Relaxed crystal structures

FePt (I41/amd), relaxed in r2SCAN:
{"group": "I4_1/amd", "origin": 1, "cell": {"a": 3.767, "c": 7.879}, "sites": [["Fe", "4a", 0, 0, 0], ["Pt", "4b", 0, 0, 0.5]]}

Fe5Pt4 (C2/m), relaxed in r2SCAN:
{"group": "C2/m", "cell": {"a": 4.738, "b": 8.02, "c": 6.545, "beta": 91.52}, "sites": [["Fe", "2a", 0, 0, 0], ["Fe", "4g", 0, 0.3376, 0], ["Fe", "4i", 0.3234, 0, 0.3361], ["Pt", "8j", 0.326, 0.3321, 0.3195]]}

Fe2Pt (P2/m), relaxed in r2SCAN:
{"group": "P2/m", "cell": {"a": 4.441, "b": 2.765, "c": 6.639, "beta": 99.24}, "sites": [["Fe", "1a", 0, 0, 0], ["Fe", "1e", 0.5, 0.5, 0], ["Fe", "2m", 0.6412, 0, 0.3254], ["Pt", "2n", 0.1439, 0.5, 0.3284]]}

Fe2Pt (C2/m), relaxed in r2SCAN:
{"group": "I2/m", "cell": {"a": 4.416, "b": 2.793, "c": 13.379, "beta": 103.38}, "sites": [["Fe", "4i", 0.0049, 0, 0.257], ["Fe", "4i", 0.3688, 0, 0.0846], ["Pt", "4i", 0.3736, 0, 0.5891]]}
